Relaxed surfaces of MnRb3Sn4Rh2O14 (P-1)

Miller indices refer to the conventional cell with roughly a = 5.5 Å, b = 11.2 Å, c = 7.6 Å, alpha = 117.0°, beta = 103.9°, gamma = 75.9°. A slab's termination, or an adsorbate's site, needn't be the most stable one. Unless it was free, the lattice is the bulk crystal's, which may come from another functional.

A (130) slab (4 Mn, 56 O, 12 Rb, 8 Rh and 16 Sn atoms, net moment 16 μB), relaxed in r2SCAN with the first 41 atoms held:
96
Lattice="7.5149 0 0 -1.338 17.3977 0 0 0 29.6274" pbc="T T F"
O 5.732 6.339 12.224
Sn 6.208 14.315 12.442
O 0.471 4.835 12.529
Rb 3.335 1.715 12.626
O 5.764 3.206 12.685
O 0.466 1.638 12.934
Rh 6.224 11.208 12.876
O 5.862 0.103 13.049
Sn 6.262 8.071 13.279
O 4.401 14.502 13.406
Rb 2.512 6.51 13.492
O -0.715 15.917 13.578
Sn 6.277 4.949 13.705
O -0.838 12.917 13.935
O 4.558 11.382 14.049
Rh 6.315 1.813 14.107
O -0.74 9.815 14.298
Rb 1.689 11.306 14.357
O 4.553 8.185 14.454
Sn 4.993 16.104 14.541
O 6.807 6.682 14.759
O 4.56 5.108 14.878
Mn 5.024 13.02 15.016
O 6.826 3.535 15.155
O 4.579 1.961 15.274
Sn 5.055 9.937 15.492
O 6.833 0.458 15.578
Rb 0.844 14.735 15.676
O 3.273 16.226 15.734
Rh 5.071 6.83 15.925
O 5.49 14.658 15.984
O 3.371 13.124 16.098
Sn 5.109 3.694 16.328
Rb 1.359 2.133 16.541
O 3.248 10.124 16.455
O 5.647 11.539 16.627
Sn 5.124 0.572 16.754
O 5.524 8.54 16.984
O 3.405 7.005 17.099
Rh 3.824 14.833 17.157
O 5.622 5.437 17.348
O 1.057 2.852 8.062
O -0.412 16.862 8.381
O -0.552 13.936 8.804
Sn 1.004 1.246 9.241
Mn 1.282 4.254 9.239
O -0.646 10.714 9.161
Rb 4.619 5.908 9.485
O 6.903 7.56 9.676
Rh -0.189 15.584 9.828
O 1.713 5.833 10.018
O 6.976 4.518 10.066
Sn -0.354 12.461 10.103
O 6.859 1.452 10.398
O 1.768 2.876 10.535
Sn -0.335 9.304 10.549
O 0.285 17.348 10.883
Rh 0.005 6.223 11.044
Rb 3.404 10.958 10.967
O 5.748 15.752 11.006
Rb 2.886 15.762 11.173
O 0.376 14.122 11.258
O 5.588 12.557 11.442
Sn -0.078 3.08 11.484
O 0.393 11.044 11.607
Mn 0.026 0.026 11.948
O 5.599 9.505 11.875
O 0.457 7.995 12.074
Rb 0.555 6.811 17.409
O 3.415 3.804 17.539
Sn 3.818 11.752 17.567
O 5.686 2.28 17.812
O 3.456 0.638 17.996
Mn 3.826 8.646 17.963
O 4.474 16.534 18.164
O 2.142 15.016 18.448
O 4.451 13.482 18.61
Sn 3.965 5.521 18.683
Rb -0.402 10.263 18.752
O 2.127 11.972 18.758
Rb -0.82 15.001 18.864
Rh 4.031 2.416 18.984
O 2.164 8.815 18.987
O 4.244 10.313 19.024
Sn 2.918 16.742 19.495
O 2.152 5.895 19.745
O 4.554 7.239 19.672
O 4.54 4.061 19.94
Sn 2.874 13.62 19.924
Rh 2.638 10.541 20.149
O 4.543 1.089 20.396
Sn 2.777 7.593 20.516
Rb 6.647 2.864 20.87
O 3.174 15.345 20.903
O 2.961 12.135 21.235
O 2.79 9.185 21.634

A (100) slab (2 Mn, 28 O, 6 Rb, 4 Rh and 8 Sn atoms, net moment 8 μB), relaxed in r2SCAN with the first 19 atoms held:
48
Lattice="7.5149 0 0 2.7183 10.0942 0 0 0 26.2457" pbc="T T F"
Mn 0 0 11.183
Rb 1.359 5.047 11.183
O 5.862 1.024 11.546
O 5.654 6.268 11.563
Rh 3.918 7.388 11.921
O 6.833 3.467 12.294
O 9.768 8.525 12.259
Rb 6.898 8.772 12.458
Sn 5.124 4.581 12.688
O 3.407 5.711 13.04
O 0.623 0.834 13.206
Sn 6.331 1.786 13.444
O 4.611 2.919 13.837
O 4.469 8.089 13.785
Sn 2.749 9.222 14.178
O 5.739 0.08 14.416
O 5.673 5.297 14.582
Sn 3.956 6.428 14.934
Rb 2.182 2.236 15.163
O 4.082 9.931 7.731
O 5.305 7.055 8.311
Sn 7.231 0.75 8.352
O 5.745 1.977 8.577
Sn 3.849 8.251 8.933
O 9.498 9.063 9.171
O 6.808 4.394 9.391
Rb 3.331 1.307 9.713
Sn 5.247 5.56 9.667
O 0.465 1.541 10.096
O 3.411 6.571 10.104
Rh 6.305 2.738 10.409
O 4.592 3.824 10.764
O 4.36 9.077 10.762
O 2.218 7.542 15.318
O 6.805 2.5 15.382
Rh 5.114 3.584 15.749
O 3.363 4.729 16.036
O 3.166 10.007 16.057
Mn 6.232 0.87 16.382
Rb 7.888 5.584 16.37
O 4.668 1.878 16.612
O 4.411 7.235 16.803
Rh 2.612 8.283 17.119
O 5.632 4.497 17.36
O 8.598 9.486 17.439
Rb 5.907 9.593 17.506
Sn 3.908 5.513 17.955
O 2.178 6.747 18.19
